Relaxed surfaces of Os4AlSi3 (P4/mmm)

Miller indices refer to the conventional cell with roughly a = 2.9 Å, c = 11.8 Å. A slab's termination, or an adsorbate's site, needn't be the most stable one. Unless it was free, the lattice is the bulk crystal's, which may come from another functional.

A (001) slab (2 Al, 8 Os and 6 Si atoms), relaxed in r2SCAN:
16
Lattice="4.1628 0 0 0 4.1628 0 0 0 26.2165" pbc="T T F"
Si 2.081 0 7.548
Os 0 0 8.727
Os 2.081 2.081 8.727
Si 0 2.081 10.05
Si 2.081 0 10.234
Os 0 0 11.557
Os 2.081 2.081 11.557
Al 2.081 0 13.125
Al 0 2.081 13.092
Os 0 0 14.659
Os 2.081 2.081 14.659
Si 0 2.081 15.982
Si 2.081 0 16.167
Os 0 0 17.49
Os 2.081 2.081 17.49
Si 0 2.081 18.669

A (001) slab (1 Al, 4 Os and 3 Si atoms), relaxed in r2SCAN with the first 4 atoms held:
8
Lattice="2.9436 0 0 0 2.9436 0 0 0 24.6407" pbc="T T F"
Si 1.472 1.472 10.12
Os 0 0 11.653
Si 1.472 1.472 13.108
Os 0 0 14.564
Al 1.472 1.472 7.237
Os 0 0 8.726
Si 1.472 1.472 16.128
Os 0 0 17.369

A (110) slab (5 Al, 20 Os and 15 Si atoms), relaxed in r2SCAN:
40
Lattice="4.1628 0 0 0 11.8365 0 0 0 22.7057" pbc="T T F"
Al 0 0 7.1
Si 0 2.95 7.139
Si 0 8.886 7.139
Os 2.081 1.571 7.216
Si 0 5.918 7.185
Os 2.081 10.265 7.216
Os 2.081 4.454 7.316
Os 2.081 7.383 7.316
Al 2.081 0 9.226
Os 0 1.584 9.288
Si 2.081 2.93 9.251
Os 0 4.47 9.337
Si 2.081 5.918 9.275
Os 0 7.367 9.337
Si 2.081 8.906 9.251
Os 0 10.253 9.288
Al 0 0 11.353
Os 2.081 1.562 11.353
Si 0 2.928 11.353
Os 2.081 4.45 11.353
Si 0 5.918 11.353
Os 2.081 7.387 11.353
Si 0 8.908 11.353
Os 2.081 10.275 11.353
Os 0 1.584 13.418
Os 0 4.47 13.369
Si 2.081 5.918 13.431
Os 0 7.367 13.369
Os 0 10.253 13.418
Al 2.081 0 13.48
Si 2.081 2.93 13.455
Si 2.081 8.906 13.455
Os 2.081 4.454 15.389
Os 2.081 7.383 15.389
Os 2.081 1.571 15.49
Si 0 5.918 15.521
Os 2.081 10.265 15.49
Al 0 0 15.606
Si 0 2.95 15.567
Si 0 8.886 15.567

A (104) slab (5 Al, 20 Os and 15 Si atoms), relaxed in r2SCAN:
40
Lattice="2.9436 0 0 0 16.6954 0 0 0 22.8634" pbc="T T F"
Al 1.472 9.425 7.1
Os 0 7.23 7.222
Si 1.472 13.663 7.221
Si 1.472 1.077 7.28
Si 1.472 5.227 7.257
Os 0 11.666 7.328
Os 0 3.113 7.392
Os 0 15.711 7.39
Os 0 5.215 9.33
Al 1.472 7.362 9.297
Si 1.472 11.535 9.27
Os 0 1.056 9.426
Si 1.472 3.197 9.377
Os 0 9.527 9.373
Os 0 13.639 9.408
Si 1.472 15.707 9.367
Os 0 3.12 11.392
Al 1.472 5.278 11.432
Si 1.472 9.44 11.357
Os 0 11.558 11.413
Si 1.472 13.626 11.432
Si 1.472 1.115 11.507
Os 0 7.436 11.471
Os 0 15.693 11.45
Os 0 9.499 13.437
Os 0 1.029 13.49
Os 0 5.34 13.534
Si 1.472 7.359 13.486
Si 1.472 11.544 13.497
Os 0 13.612 13.455
Al 1.472 3.193 13.566
Si 1.472 15.716 13.594
Os 0 7.443 15.472
Os 0 11.54 15.473
Os 0 15.585 15.535
Os 0 3.325 15.641
Si 1.472 5.329 15.606
Si 1.472 9.479 15.583
Si 1.472 13.588 15.643
Al 1.472 1.13 15.764

A (103) slab (10 Al, 40 Os and 30 Si atoms), relaxed in r2SCAN with the first 30 atoms held:
80
Lattice="5.8872 0 0 0 14.7677 0 0 0 26.1766" pbc="T T F"
Os 0 8.99 11.064
Os 2.944 8.99 11.064
Al 1.472 6.847 11.302
Al 4.415 6.847 11.302
Os 0 4.704 11.539
Os 2.944 4.704 11.539
Si 1.472 2.738 11.909
Si 4.415 2.738 11.909
Os 0 0.63 12.172
Os 2.944 0.63 12.172
Si 1.472 13.351 12.481
Si 4.415 13.351 12.481
Os 0 11.304 12.791
Os 2.944 11.304 12.791
Si 1.472 9.196 13.054
Si 4.415 9.196 13.054
Os 0 7.23 13.424
Os 2.944 7.23 13.424
Al 1.472 5.087 13.661
Al 4.415 5.087 13.661
Os 0 2.944 13.898
Os 2.944 2.944 13.898
Si 1.472 0.978 14.268
Si 4.415 0.978 14.268
Os 0 13.637 14.531
Os 2.944 13.637 14.531
Si 1.472 11.59 14.841
Si 4.415 11.59 14.841
Os 0 9.544 15.15
Os 2.944 9.544 15.15
Si 1.472 5.892 7.377
Os 2.987 4.005 7.659
Os 5.843 4.005 7.659
Si 4.415 1.969 7.787
Si 1.472 2.083 7.764
Os 0.019 0.025 8.183
Os 2.925 0.025 8.183
Si 1.472 12.75 8.286
Si 4.415 12.785 8.301
Os 2.951 10.832 8.717
Os 5.88 10.832 8.717
Al 4.415 8.65 8.84
Al 1.472 8.66 8.867
Os 2.958 6.527 9.165
Os 5.872 6.527 9.165
Si 4.415 4.562 9.522
Si 1.472 4.465 9.56
Os 0.003 2.343 9.913
Os 2.941 2.343 9.913
Si 1.472 0.329 10.133
Si 4.415 0.315 10.125
Os 0 13.055 10.492
Os 2.943 13.055 10.492
Si 1.472 10.964 10.665
Si 4.415 10.963 10.674
Si 1.472 7.422 15.431
Si 4.415 7.424 15.44
Os 0 5.434 15.731
Os 2.943 5.434 15.731
Al 4.415 3.312 16.038
Al 1.472 3.329 16.061
Os 0.001 1.179 16.243
Os 2.943 1.179 16.243
Si 1.472 13.886 16.572
Si 4.415 14.011 16.647
Os 2.968 11.821 16.891
Os 5.862 11.821 16.891
Si 4.415 9.749 17.184
Si 1.472 9.818 17.229
Os 0.023 7.768 17.4
Os 2.92 7.768 17.4
Si 1.472 5.701 17.823
Si 4.415 5.777 17.79
Os 2.99 3.78 18.091
Os 5.841 3.78 18.091
Al 4.415 1.561 18.499
Al 1.472 1.77 18.492
Os 0.153 14.249 18.517
Os 2.79 14.249 18.517
Si 4.415 12.527 18.775

A (111) slab (10 Al, 40 Os and 30 Si atoms), relaxed in r2SCAN:
80
Lattice="8.3257 0 0 2.0814 12.0181 0 0 0 24.6299" pbc="T T F"
Si 8.367 5.643 7.416
Os 6.368 7.039 7.632
Os 2.016 7.064 7.683
Si 4.201 8.4 7.672
Si 8.317 8.537 7.657
Os 2.098 9.791 7.991
Os 6.224 9.827 7.989
Al 4.133 11.341 8.112
Al 8.357 11.333 8.123
Os 4.175 0.779 8.482
Os 8.305 0.885 8.513
Si 2.117 2.136 8.609
Si 6.215 2.177 8.664
Os 8.429 3.711 8.937
Os 4.134 3.613 9.122
Si 6.234 5.094 9.135
Si 2.133 5.147 9.192
Os 4.236 6.507 9.475
Os 8.277 6.523 9.693
Si 2.068 8.073 9.817
Si 6.261 8.076 9.782
Os 4.154 9.386 10.021
Os 8.335 9.401 10.011
Al 2.084 10.966 10.222
Al 6.244 10.953 10.248
Os 2.094 0.479 10.522
Os 6.234 0.492 10.577
Si 4.167 1.799 10.734
Si 8.329 1.799 10.757
Os 6.346 3.353 10.961
Os 2.013 3.314 11.113
Si 4.172 4.749 11.282
Si 8.342 4.719 11.272
Os 2.156 6.189 11.502
Os 6.181 6.173 11.662
Si 4.169 7.651 11.766
Si 8.328 7.709 11.86
Os 6.254 9.034 12.043
Os 2.074 9.035 12.074
Al 4.163 10.573 12.308
Al 8.326 10.58 12.322
Os 4.153 0.101 12.587
Os 8.333 0.1 12.556
Si 2.079 1.426 12.77
Si 6.238 1.483 12.864
Os 4.226 2.961 12.968
Os 8.251 2.945 13.128
Si 6.235 4.386 13.348
Si 2.065 4.415 13.358
Os 8.394 5.82 13.517
Os 4.061 5.781 13.668
Si 2.078 7.335 13.873
Si 6.24 7.335 13.896
Os 4.173 8.643 14.053
Os 8.313 8.656 14.108
Al 2.079 10.187 14.408
Al 6.244 10.2 14.382
Os 4.154 11.752 14.619
Os 8.334 11.767 14.609
Si 4.146 1.059 14.848
Si 8.34 1.062 14.812
Os 2.13 2.611 14.937
Os 6.171 2.628 15.155
Si 8.274 3.987 15.438
Si 4.173 4.041 15.495
Os 6.274 5.521 15.508
Os 1.978 5.423 15.693
Si 4.192 6.957 15.966
Si 8.29 6.999 16.021
Os 2.102 8.249 16.117
Os 6.232 8.355 16.148
Al 4.132 9.819 16.507
Al 8.355 9.811 16.518
Os 6.264 11.326 16.641
Os 2.065 11.362 16.639
Os 8.391 2.07 16.947
Si 2.09 0.598 16.973
Si 6.206 0.734 16.957
Os 4.04 2.095 16.998
Si 2.04 3.491 17.213
